Relaxed structures from a DFT study of a free-standing (100) film of 16 cation layers cut from tetragonal (P42/nmc) ZrO2; indexed on a 3.6 × 3.6 × 5.2 Å cell, bare

They can include metastable forms, forms that only their symmetry keeps from distorting, and reference structures, such as a clean host or a free molecule. Many lattices were held, and may come from another functional. Learned potentials proposed many of the starting structures, and made any amorphous part.

A film (64 O and 32 Zr atoms), relaxed in r2SCAN+rVV10:
96
Lattice="5.2038 0 0 0 7.1895 0 0 0 41.3" pbc="T T F"
O 0.49 1.796 6.984
O 2.94 1.797 7.048
O 0.49 5.391 6.984
O 2.94 5.392 7.048
Zr 1.633 3.594 7.347
Zr 1.633 7.188 7.347
Zr 4.296 1.797 8.556
Zr 4.296 5.391 8.556
O 0.254 3.594 8.824
O 0.254 7.188 8.824
O 2.918 0 8.904
O 2.918 3.595 8.904
O 3.825 1.797 10.667
O 3.825 5.392 10.667
O 1.266 1.796 10.828
O 1.266 5.391 10.828
Zr 2.266 3.594 10.924
Zr 2.266 7.188 10.924
Zr 4.95 1.796 12.416
Zr 4.95 5.391 12.416
O 3.447 0 12.556
O 0.809 3.594 12.577
O 3.447 3.595 12.556
O 0.809 7.189 12.577
O 4.062 1.797 14.333
O 4.062 5.392 14.333
Zr 2.48 -0.001 14.437
O 1.47 1.797 14.393
Zr 2.48 3.594 14.437
O 1.47 5.392 14.393
Zr 5.13 1.797 16.101
Zr 5.13 5.392 16.101
O 0.972 0 16.161
O 3.581 0 16.161
O 0.972 3.594 16.161
O 3.581 3.595 16.161
O 4.141 1.797 17.946
O 4.141 5.392 17.946
Zr 2.57 0 17.991
O 1.54 1.797 17.964
Zr 2.57 3.595 17.991
O 1.54 5.392 17.964
O 1.03 0 19.749
Zr 5.195 1.797 19.723
O 1.03 3.595 19.749
Zr 5.195 5.392 19.723
O 3.634 0 19.757
O 3.634 3.595 19.757
O 1.574 1.797 21.55
O 4.174 1.797 21.543
O 1.574 5.392 21.55
O 4.174 5.392 21.543
Zr 2.613 0 21.577
Zr 2.613 3.595 21.577
O 1.065 0 23.335
Zr 0.035 1.798 23.308
O 1.065 3.595 23.335
Zr 0.035 5.392 23.308
O 3.668 0 23.353
O 3.668 3.595 23.353
O 1.632 1.798 25.138
O 4.227 1.797 25.138
O 1.632 5.393 25.138
O 4.227 5.392 25.138
Zr 2.678 0 25.198
Zr 2.678 3.595 25.198
O 1.134 0.001 26.906
Zr 0.125 1.798 26.863
O 1.134 3.595 26.906
Zr 0.125 5.393 26.863
O 3.745 0 26.966
O 3.745 3.595 26.966
O 1.795 1.798 28.722
O 4.362 1.797 28.743
O 1.795 5.393 28.722
O 4.362 5.392 28.743
Zr 2.858 0.001 28.883
Zr 2.858 3.596 28.883
Zr 0.339 1.799 30.374
Zr 0.339 5.393 30.374
O 1.34 0.001 30.472
O 1.34 3.596 30.472
O 3.985 0.001 30.632
O 3.985 3.595 30.632
O 4.893 1.798 32.395
O 4.893 5.393 32.395
O 2.354 1.799 32.476
O 2.354 5.394 32.476
Zr 3.515 0.001 32.743
Zr 3.515 3.596 32.743
Zr 0.975 1.799 33.952
Zr 0.975 5.393 33.952
O 2.117 0.002 34.316
O 4.872 0.001 34.251
O 2.117 3.596 34.316
O 4.872 3.595 34.251
